Relaxed crystal structures

SrIr2 (Fd-3m), no spin, relaxed in r2SCAN:
{"group": "Fd-3m", "origin": 2, "cell": {"a": 7.697}, "sites": [["Sr", "8a", 0.125, 0.125, 0.125], ["Ir", "16d", 0.5, 0.5, 0.5]]}
